Relaxed point defects in Rb2NbTaO6 (P4mm)

Each is one defect in a periodic cell, named by the atoms that it adds and removes. Nearby atoms may have rearranged, and its site needn't be the most stable one. Unless it was free, the lattice is the bulk crystal's, which may come from another functional.

Nb in place of one O atom (Nb9O47Rb16Ta8, charge +3), loosely relaxed in r2SCAN:
80
Lattice="-11.322 0 0 0 -11.322 0 -5.661 -5.661 8.486" pbc="T T T"
Rb -5.793 -8.531 0.003
Rb -0.137 -8.346 0.012
Rb -2.829 -5.659 0.023
Nb -9.492 -10.306 1.079
O -9.808 -12.172 1.929
O -7.1 -1.382 1.876
O -7.634 -9.949 1.966
O -4.34 -9.843 2.007
O -7.045 -7.084 2.03
O -7.113 -4.223 2.021
O -4.266 -4.21 2.049
O -9.956 -4.124 1.993
O -1.421 -1.481 2.005
O -4.239 -1.395 2.038
Nb -5.611 -11.401 2.148
O -1.457 -9.863 2.083
O -9.917 -7.054 2.106
O -4.252 -7.059 2.057
O -1.445 -7.061 2.075
O -1.445 -4.233 2.06
Ta -8.423 -2.868 2.109
Ta -2.878 -8.475 2.227
Nb -5.604 -5.651 2.209
Nb -11.339 -5.618 2.233
Ta -2.822 -2.877 2.189
Nb -11.578 -11.335 2.503
Ta -8.466 -8.234 2.542
O -8.518 -2.739 3.937
O -5.742 -11.298 3.974
O -2.869 -8.536 4.089
O -5.681 -5.662 4.074
O -11.276 -5.623 4.082
O -2.832 -2.823 4.086
Rb -5.722 -14.111 4.227
Rb -14.111 -5.711 4.212
Rb -11.277 -14.143 4.263
Rb -2.928 -11.365 4.288
O -11.34 -11.299 4.322
Rb -11.324 -8.492 4.273
Rb -5.66 -8.527 4.277
Rb -8.446 -5.533 4.291
Rb -8.486 -11.331 4.352
O -8.504 -8.453 4.359
O -4.245 -4.269 6.009
O -12.659 -7.2 6.146
O -4.256 -9.938 6.23
O -4.228 -7.115 6.223
O -12.726 -4.262 6.201
O -9.871 -4.215 6.235
O -7.083 -15.517 6.309
Ta -14.154 -14.22 6.285
O -9.919 -12.766 6.346
O -4.286 -12.768 6.287
O -7.116 -12.724 6.328
O -12.766 -9.978 6.286
O -9.838 -7.066 6.298
Nb -5.593 -5.647 6.347
O -12.796 -12.801 6.356
O -9.901 -9.896 6.387
O -7.07 -9.883 6.352
Ta -14.128 -8.596 6.363
O -7.055 -7.051 6.369
Nb -11.19 -5.67 6.379
Ta -8.477 -14.141 6.547
Nb -11.298 -11.345 6.538
Nb -5.65 -11.333 6.527
Ta -8.447 -8.506 6.545
Rb -13.77 -6.025 7.986
O -16.632 -16.7 8.232
O -14.456 -14.542 8.182
O -14.168 -8.574 8.256
O -11.225 -5.636 8.257
O -8.539 -14.154 8.396
O -11.341 -11.331 8.411
O -5.651 -11.28 8.375
Rb -11.307 -8.507 8.438
O -8.488 -8.48 8.437
Rb -8.404 -16.967 8.48
Rb -14.165 -11.417 8.474
Rb -16.936 -8.379 8.478

Nb in place of one O atom (Nb9O47Rb16Ta8, charge +5, atomic moments summing to 1.7 μB), loosely relaxed in r2SCAN:
80
Lattice="-11.322 0 0 0 -11.322 0 -5.661 -5.661 8.486" pbc="T T T"
Rb -8.459 -11.33 0.027
Rb -0.028 -8.457 0
O -2.8 -2.841 0.045
Rb -2.813 -11.288 0.1
Ta -8.491 -8.293 1.683
O -9.913 -4.27 1.885
O -7.035 -4.281 1.893
O -4.354 -9.854 2.049
O -7.085 -7.058 1.971
O -9.887 -7.046 2.046
O -4.24 -7.047 2.008
O -1.441 -7.048 2.035
Ta -8.462 -3.005 2.037
O -9.878 -1.388 2.012
O -7.03 -1.405 1.975
Nb -11.267 -11.371 2.128
O -1.457 -9.882 2.093
O -9.989 -9.724 2.136
O -4.197 -4.186 2.085
O -1.403 -4.188 2.065
O -4.185 -1.405 2.1
O -12.697 -12.693 2.155
Ta -2.842 -8.525 2.22
Nb -11.352 -5.655 2.224
Nb -5.584 -5.664 2.234
Ta -2.778 -2.885 2.217
Nb -5.555 -11.449 2.262
O -7.6 -9.687 2.722
O -8.471 -3.118 3.885
O -5.625 -11.371 4.123
O -10.935 -11.081 4.087
Nb -9.223 -9.752 4.133
O -2.883 -8.463 4.091
O -11.305 -5.602 4.055
O -5.67 -5.649 4.068
Rb -8.21 -12.071 4.221
Rb -14.077 -11.279 4.224
Rb -5.675 -8.434 4.23
Rb -8.47 -5.752 4.247
Rb -5.677 -2.914 4.244
Rb -11.202 -2.816 4.221
O -2.797 -2.841 4.184
Rb -11.575 -8.285 4.25
Rb -2.835 -5.697 4.251
O -7.638 -9.667 5.599
O -10.014 -9.768 6.141
Ta -14.062 -14.177 6.193
O -12.728 -12.738 6.215
O -4.328 -9.853 6.233
O -7.055 -12.798 6.349
O -15.514 -12.744 6.291
O -9.858 -12.749 6.308
O -12.791 -9.882 6.252
O -9.918 -7.062 6.31
O -12.768 -7.033 6.312
O -4.271 -7.036 6.32
O -12.723 -4.212 6.277
O -9.897 -4.244 6.334
O -4.223 -4.204 6.298
Nb -5.543 -11.442 6.386
Nb -11.276 -11.34 6.447
Ta -14.158 -8.515 6.429
O -7.107 -7.058 6.401
O -7.083 -4.261 6.353
Nb -11.34 -5.645 6.545
Nb -5.58 -5.621 6.546
Ta -8.476 -14.235 6.594
Ta -8.506 -8.299 6.671
O -5.707 -11.262 8.211
O -14.107 -14.178 8.304
Rb -14.13 -11.289 8.346
O -11.273 -11.287 8.265
O -14.168 -8.496 8.298
O -16.938 -16.93 8.434
O -8.499 -14.179 8.428
O -11.336 -5.619 8.392
Rb -11.288 -14.125 8.466
Rb -8.462 -11.327 8.452
Rb -16.957 -8.5 8.463
Rb -11.332 -8.501 8.47

Nb in place of one O atom (Nb9O47Rb16Ta8, charge +7), loosely relaxed in r2SCAN:
80
Lattice="-11.322 0 0 0 -11.322 0 -5.661 -5.661 8.486" pbc="T T T"
Rb -2.802 -11.27 0.033
Rb -11.281 -2.915 0.001
Rb -5.651 -2.748 0.051
Nb -11.014 -11.36 1.705
O -9.874 -9.891 1.987
O -7.056 -9.858 1.977
O -4.126 -9.875 2.013
O -1.357 -7.31 1.963
O -9.842 -7.133 1.977
O -1.41 -4.365 2.026
O -9.802 -4.266 2.014
Ta -2.868 -2.861 1.971
O -7.045 -1.422 1.994
O -7.031 -7.043 2.095
O -4.247 -6.992 2.081
Nb -11.38 -5.79 2.136
O -7.006 -4.216 2.052
O -4.185 -4.22 2.121
O -9.81 -1.405 2.06
O -4.11 -1.414 2.056
Nb -5.765 -11.306 2.164
Ta -8.453 -8.425 2.248
Nb -5.724 -5.619 2.233
Ta -8.458 -2.906 2.227
O -12.469 -1.644 2.194
Ta -3.008 -8.329 2.256
O -12.229 -10.771 3.211
O -5.812 -11.285 4.012
O -11.318 -5.854 3.985
O -13.867 -13.866 4.069
Nb -12.451 -12.448 4.145
O -8.482 -8.468 4.106
O -2.862 -8.408 4.092
Rb -11.087 -3.388 4.14
O -8.44 -2.843 4.095
Rb -5.587 -14.079 4.199
Rb -8.507 -11.267 4.215
Rb -8.527 -5.697 4.248
Rb -14.071 -5.568 4.242
O -5.652 -5.646 4.19
Rb -3.366 -11.026 4.32
Rb -11.292 -8.498 4.255
Rb -5.707 -8.518 4.269
O -10.785 -12.235 5.159
O -13.007 -12.523 6.089
O -7.242 -12.673 6.239
Nb -5.573 -5.68 6.203
O -12.725 -15.464 6.277
O -9.882 -15.506 6.274
O -4.359 -12.733 6.287
O -7.14 -9.851 6.324
O -12.768 -9.838 6.27
O -9.874 -7.075 6.345
O -12.744 -7.043 6.313
O -7.057 -7.047 6.317
O -4.225 -7.022 6.304
O -7.011 -4.255 6.311
O -4.241 -4.216 6.254
Ta -8.334 -14.317 6.412
O -9.907 -9.872 6.397
O -4.291 -9.814 6.374
Ta -14.162 -14.169 6.489
Nb -5.734 -11.374 6.509
Ta -14.207 -8.447 6.531
Ta -8.4 -8.425 6.484
Nb -11.307 -5.714 6.503
Nb -11.377 -11.014 6.652
O -8.503 -14.122 8.249
O -14.121 -14.102 8.308
O -5.722 -11.371 8.345
O -11.29 -5.634 8.337
Rb -5.642 -14.161 8.425
Rb -11.298 -14.144 8.432
O -14.13 -8.458 8.366
O -8.439 -8.45 8.438
O -5.661 -5.654 8.351
Rb -14.048 -5.623 8.41
Rb -8.491 -11.355 8.473
Rb -14.207 -11.323 8.484
O -11.315 -11.341 8.476

Nb in place of one O atom (Nb9O47Rb16Ta8, charge -1), loosely relaxed in r2SCAN:
80
Lattice="-11.322 0 0 0 -11.322 0 -5.661 -5.661 8.486" pbc="T T T"
Rb -5.649 -8.509 0.012
Rb -8.524 -5.675 0.03
Rb -2.828 -5.689 0.013
Rb -5.662 -2.813 0.031
O -5.592 -5.742 0.102
Nb -11.302 -11.355 2.044
O -9.825 -9.851 2.014
O -7.057 -9.894 2.029
O -4.229 -9.906 2.033
O -9.895 -7.09 2.027
O -1.431 -7.108 2.034
O -9.9 -4.271 2.015
O -7.07 -4.266 2.046
O -1.443 -4.277 2.028
O -9.836 -1.498 1.974
O -1.483 -1.51 2.02
O -7.065 -1.437 2.015
O -4.244 -1.441 2.028
O -1.472 -9.863 2.106
O -7.074 -7.087 2.066
O -4.228 -7.109 2.102
O -4.248 -4.261 2.068
Nb -5.661 -11.322 2.189
Ta -8.498 -8.495 2.221
Nb -11.339 -5.675 2.189
Nb -5.674 -5.663 2.247
Ta -8.502 -2.836 2.17
Ta -2.841 -2.838 2.227
Ta -2.845 -8.493 2.302
O -5.645 -11.321 4.06
O -8.511 -8.502 4.107
O -11.338 -5.69 4.06
O -8.5 -2.837 4.062
O -2.833 -2.826 4.112
Rb -8.309 -11.323 4.189
Rb -2.966 -11.323 4.237
Rb -5.675 -8.496 4.247
O -2.83 -8.507 4.178
Rb -11.337 -8.37 4.235
Rb -8.506 -5.667 4.22
O -5.651 -5.686 4.153
Rb -2.842 -5.663 4.248
Rb -11.336 -3.028 4.191
Rb -5.67 -2.831 4.22
Nb -11.259 -11.4 4.262
O -9.925 -12.733 6.098
O -12.721 -12.719 6.2
O -7.075 -12.746 6.243
O -9.942 -9.939 6.19
O -9.914 -4.264 6.242
O -7.105 -4.231 6.218
O -4.237 -12.737 6.274
O -7.096 -9.917 6.273
O -4.25 -9.902 6.291
O -12.758 -7.088 6.29
O -9.922 -7.099 6.272
O -7.117 -7.105 6.264
O -4.253 -7.084 6.294
O -12.742 -4.24 6.275
O -4.233 -4.221 6.267
Ta -14.166 -14.156 6.42
Ta -8.545 -14.115 6.379
O -12.775 -9.885 6.356
Ta -8.504 -8.494 6.415
Nb -5.715 -5.624 6.375
Nb -5.674 -11.329 6.478
Ta -14.212 -8.447 6.467
Nb -11.329 -5.663 6.479
Nb -11.42 -11.241 6.702
O -8.528 -14.131 8.227
O -5.675 -5.663 8.236
O -14.134 -14.118 8.282
O -5.677 -11.341 8.339
O -14.154 -8.505 8.349
O -8.542 -8.527 8.276
O -11.317 -5.66 8.339
Rb -14.164 -16.965 8.468
Rb -8.482 -16.971 8.477
Rb -5.691 -14.177 8.476
Rb -5.697 -8.494 8.469

Nb in place of one O atom (Nb9O47Rb16Ta8, charge -3), loosely relaxed in r2SCAN:
80
Lattice="-11.322 0 0 0 -11.322 0 -5.661 -5.661 8.486" pbc="T T T"
Rb -5.665 -2.85 0.026
Rb -11.33 -2.803 0.014
O -5.66 -5.658 0.083
Nb -11.33 -11.257 1.996
O -7.069 -9.894 2.021
O -4.256 -9.9 2.019
O -9.85 -9.811 1.966
O -1.483 -9.808 1.979
O -9.893 -7.078 1.999
O -1.439 -7.082 1.998
O -9.904 -4.26 2.033
O -1.432 -4.261 2.04
O -7.087 -1.419 2.043
O -7.096 -7.083 2.053
O -4.239 -7.086 2.056
Nb -5.673 -5.644 2.086
O -7.104 -4.222 2.061
O -4.233 -4.219 2.07
O -9.874 -1.46 2.086
O -1.472 -1.454 2.098
O -4.247 -1.421 2.057
Nb -5.671 -11.326 2.208
Ta -8.483 -8.491 2.204
Ta -2.861 -8.483 2.223
Nb -11.332 -5.712 2.181
Ta -8.519 -2.83 2.215
Ta -2.824 -2.833 2.228
O -5.668 -11.305 4.085
O -8.51 -8.502 4.083
O -2.828 -8.508 4.1
O -11.331 -5.764 4.057
O -5.666 -5.669 4.109
O -8.497 -2.851 4.106
O -2.84 -2.844 4.121
Nb -11.319 -11.792 4.19
Rb -8.405 -11.288 4.235
Rb -2.931 -11.287 4.245
Rb -11.326 -8.504 4.248
Rb -5.67 -8.468 4.228
Rb -8.481 -5.687 4.22
Rb -2.855 -5.685 4.225
Rb -11.327 -3.204 4.241
Rb -5.67 -2.847 4.216
O -12.788 -12.789 6.22
O -9.877 -12.787 6.204
O -7.098 -4.228 6.234
O -4.24 -4.231 6.244
O -7.078 -12.74 6.26
O -4.259 -12.74 6.268
O -7.079 -9.889 6.299
O -4.258 -9.892 6.299
O -12.752 -7.089 6.301
O -9.895 -7.078 6.303
O -7.092 -7.085 6.259
O -4.245 -7.083 6.251
Nb -5.673 -5.645 6.317
O -12.754 -4.281 6.291
O -9.897 -4.282 6.28
Ta -14.153 -14.153 6.42
Ta -8.51 -14.146 6.415
Nb -11.329 -11.262 6.401
O -12.817 -9.831 6.381
O -9.853 -9.822 6.383
Nb -5.67 -11.321 6.477
Ta -14.178 -8.476 6.506
Ta -8.486 -8.482 6.503
Nb -11.33 -5.69 6.501
O -5.668 -5.661 8.224
O -14.151 -14.137 8.295
O -8.509 -14.145 8.282
O -5.673 -11.325 8.344
Rb -5.671 -14.166 8.435
O -14.184 -8.462 8.391
O -8.47 -8.453 8.385
O -11.329 -5.67 8.364
Rb -14.186 -16.969 8.476
Rb -8.474 -16.968 8.48
Rb -11.326 -14.115 8.452
Rb -14.126 -11.327 8.47
Rb -8.535 -11.328 8.474

Nb in place of one O atom (Nb9O47Rb16Ta8, charge +4, atomic moments summing to 0.9 μB), loosely relaxed in r2SCAN:
80
Lattice="-11.322 0 0 0 -11.322 0 -5.661 -5.661 8.486" pbc="T T T"
Rb -5.802 -8.535 0.007
Rb -2.822 -5.662 0.022
Nb -9.533 -10.283 0.985
O -9.823 -12.118 1.9
O -7.722 -9.942 1.94
O -7.098 -1.386 1.873
O -4.34 -9.845 2.006
O -7.1 -4.236 2.025
O -9.949 -4.14 1.991
O -1.417 -1.472 2.038
O -4.225 -1.406 2.046
Nb -5.591 -11.419 2.14
O -1.455 -9.865 2.086
O -9.922 -7.078 2.095
O -7.05 -7.085 2.075
O -4.257 -7.059 2.062
O -1.45 -7.059 2.076
O -4.256 -4.213 2.059
O -1.441 -4.229 2.066
Ta -8.404 -2.886 2.099
Ta -2.878 -8.475 2.23
Nb -11.338 -5.615 2.233
Nb -5.584 -5.646 2.219
Ta -2.82 -2.888 2.191
Nb -11.589 -11.339 2.505
Ta -8.458 -8.216 2.543
O -8.518 -2.739 3.921
O -5.746 -11.297 3.961
O -2.868 -8.537 4.09
O -5.676 -5.659 4.085
O -11.27 -5.628 4.078
O -2.831 -2.828 4.098
Rb -5.729 -14.103 4.234
Rb -14.097 -5.721 4.223
Rb -11.265 -14.149 4.264
Rb -2.934 -11.359 4.29
O -11.355 -11.31 4.312
Rb -8.49 -11.33 4.334
Rb -11.32 -8.496 4.278
Rb -5.653 -8.535 4.281
Rb -8.449 -5.524 4.295
O -8.488 -8.43 4.353
O -4.252 -4.268 6.012
O -12.657 -7.208 6.147
Ta -14.142 -14.214 6.246
O -4.259 -9.932 6.231
O -4.238 -7.098 6.238
O -12.737 -4.259 6.212
O -9.876 -4.214 6.238
O -7.084 -15.52 6.312
O -9.925 -12.764 6.346
O -4.286 -12.766 6.286
O -7.123 -12.719 6.326
O -12.766 -9.985 6.29
O -9.837 -7.068 6.303
Nb -5.588 -5.652 6.314
O -12.799 -12.8 6.353
O -9.903 -9.896 6.385
O -7.075 -9.878 6.352
Ta -14.115 -8.611 6.365
O -7.058 -7.047 6.37
Nb -11.177 -5.675 6.385
Ta -8.477 -14.141 6.549
Nb -5.648 -11.332 6.526
Nb -11.284 -11.349 6.555
Ta -8.435 -8.506 6.558
Rb -13.742 -6.053 7.995
O -16.646 -16.679 8.248
O -14.479 -14.536 8.188
O -14.163 -8.586 8.26
O -11.215 -5.64 8.264
O -8.547 -14.153 8.396
O -11.34 -11.34 8.427
O -5.65 -11.272 8.372
Rb -11.298 -8.511 8.437
Rb -8.396 -16.964 8.48
Rb -5.827 -13.98 8.477
Rb -14.164 -11.428 8.471
O -8.478 -8.479 8.453
Rb -16.929 -8.375 8.482

Nb in place of one O atom (Nb9O47Rb16Ta8, charge +6, atomic moments summing to 0.9 μB), loosely relaxed in r2SCAN:
80
Lattice="-11.322 0 0 0 -11.322 0 -5.661 -5.661 8.486" pbc="T T T"
Rb -8.528 -5.663 0.042
Rb -2.852 -5.727 0.02
Rb -11.283 -2.917 0.022
Rb -5.659 -2.798 0.049
Rb -2.781 -11.309 0.057
Nb -11.017 -11.305 1.729
O -9.827 -9.88 2.012
O -7.052 -9.878 2.004
O -12.667 -7.28 2.032
O -9.828 -7.129 2.037
Ta -2.892 -2.899 1.988
O -12.513 -1.66 2.034
O -7.04 -1.455 2.018
O -4.135 -1.429 2.035
O -4.156 -9.907 2.06
O -7.013 -7.08 2.09
O -4.211 -7.063 2.104
O -1.415 -4.369 2.057
O -9.827 -4.269 2.08
O -7.017 -4.258 2.08
O -4.206 -4.269 2.082
O -9.812 -1.428 2.08
Nb -5.733 -11.319 2.175
Nb -11.354 -5.744 2.224
Ta -8.435 -8.428 2.289
Ta -2.945 -8.401 2.3
Nb -5.707 -5.649 2.273
Ta -8.468 -2.88 2.276
O -12.603 -10.512 2.657
Nb -12.63 -12.225 3.82
O -13.921 -13.864 3.968
O -5.791 -11.314 4.022
O -8.465 -8.481 4.145
O -2.856 -8.423 4.143
O -11.308 -5.796 4.076
Rb -5.575 -14.094 4.222
Rb -8.452 -11.29 4.236
Rb -11.297 -8.554 4.235
O -5.642 -5.665 4.186
Rb -14.081 -5.591 4.248
Rb -11.131 -3.204 4.248
O -8.431 -2.839 4.154
Rb -5.693 -8.52 4.287
Rb -8.508 -5.693 4.277
Rb -3.401 -10.983 4.449
O -10.965 -11.769 4.649
O -12.804 -12.638 6.004
O -4.215 -4.217 6.243
O -12.718 -15.509 6.28
O -9.866 -15.493 6.3
O -7.22 -12.697 6.29
O -4.308 -12.715 6.317
O -7.121 -9.888 6.345
O -12.804 -9.842 6.285
O -12.737 -7.067 6.332
O -9.872 -7.098 6.338
O -7.045 -7.079 6.326
O -15.529 -7.029 6.311
Nb -5.547 -5.685 6.276
O -6.987 -4.278 6.33
O -9.906 -9.923 6.374
O -4.308 -9.808 6.435
Ta -8.301 -14.347 6.458
Ta -14.108 -14.143 6.461
Nb -11.433 -11.06 6.548
Ta -8.416 -8.456 6.484
Nb -11.302 -5.722 6.494
Nb -5.739 -11.372 6.577
Ta -14.201 -8.435 6.57
O -8.456 -14.168 8.299
O -14.082 -14.085 8.276
O -11.281 -5.655 8.333
O -5.608 -5.664 8.331
Rb -14.028 -16.931 8.435
O -11.328 -11.401 8.369
O -5.715 -11.379 8.402
O -14.133 -8.455 8.401
O -8.459 -8.493 8.418
Rb -11.272 -14.171 8.478
Rb -16.925 -14.15 8.473

Nb in place of one Rb atom (Nb9O48Rb15Ta8, charge +4), loosely relaxed in r2SCAN:
80
Lattice="-11.322 0 0 0 -11.322 0 -5.661 -5.661 8.486" pbc="T T T"
O -2.831 -8.498 0.008
Rb -2.828 -5.655 0.01
Nb -8.269 -11.659 0.826
O -9.612 -10.254 1.615
O -7.136 -10.143 1.865
O -12.673 -9.893 2.037
O -9.912 -7.162 1.99
O -7.071 -7.136 1.997
O -4.245 -4.248 2.045
O -1.364 -1.45 2.013
O -9.652 -1.422 1.953
O -4.263 -1.437 2.017
O -4.222 -9.911 2.064
Ta -8.483 -8.443 2.079
Ta -2.827 -8.416 2.139
O -4.225 -7.109 2.071
O -1.417 -7.1 2.075
O -1.396 -4.253 2.052
O -9.867 -4.229 2.093
O -7.094 -4.2 2.064
O -7.165 -1.41 2.054
Nb -11.406 -11.324 2.151
Nb -11.357 -5.667 2.24
Nb -5.652 -5.652 2.22
Ta -2.829 -2.863 2.198
Nb -5.5 -11.295 2.322
Ta -8.508 -2.99 2.497
O -8.519 -8.595 3.905
O -11.237 -11.307 3.977
O -5.72 -5.639 4.042
O -2.841 -2.792 4.042
O -5.633 -11.305 4.135
O -2.841 -8.493 4.117
O -11.297 -5.643 4.071
Rb -11.244 -8.529 4.23
Rb -5.763 -8.497 4.242
Rb -2.869 -5.578 4.204
Rb -11.342 -14.114 4.299
Rb -5.647 -14.143 4.327
Rb -14.089 -11.324 4.304
Rb -8.52 -5.777 4.348
O -8.513 -2.886 4.31
Rb -8.483 -11.311 4.362
O -12.725 -7.028 5.977
Ta -14.164 -8.42 6.128
O -4.32 -7.045 6.07
O -12.757 -4.192 6.209
O -12.751 -12.691 6.297
O -4.231 -12.707 6.318
O -9.923 -9.874 6.327
O -15.544 -9.806 6.343
O -7.133 -7.09 6.322
O -4.252 -4.214 6.286
O -9.932 -15.555 6.415
O -7.112 -15.557 6.367
O -9.908 -12.729 6.383
O -7.092 -12.742 6.367
O -7.102 -9.884 6.357
O -12.796 -9.782 6.372
O -9.962 -7.059 6.42
Ta -14.146 -14.172 6.475
Nb -11.298 -11.339 6.547
Nb -5.661 -11.34 6.545
Nb -11.429 -5.7 6.451
Nb -5.621 -5.678 6.489
Ta -8.498 -14.206 6.572
Ta -8.481 -8.5 6.585
O -14.127 -7.478 8.106
O -14.113 -14.197 8.329
O -11.932 -5.763 8.329
O -5.57 -5.738 8.335
O -11.347 -11.31 8.391
O -5.645 -11.31 8.391
O -8.491 -8.49 8.432
Rb -16.958 -14.178 8.461
Rb -11.332 -14.194 8.477
Rb -14.156 -11.242 8.455
Rb -16.88 -8.5 8.478
Rb -11.387 -8.503 8.478
Rb -8.511 -5.674 8.483
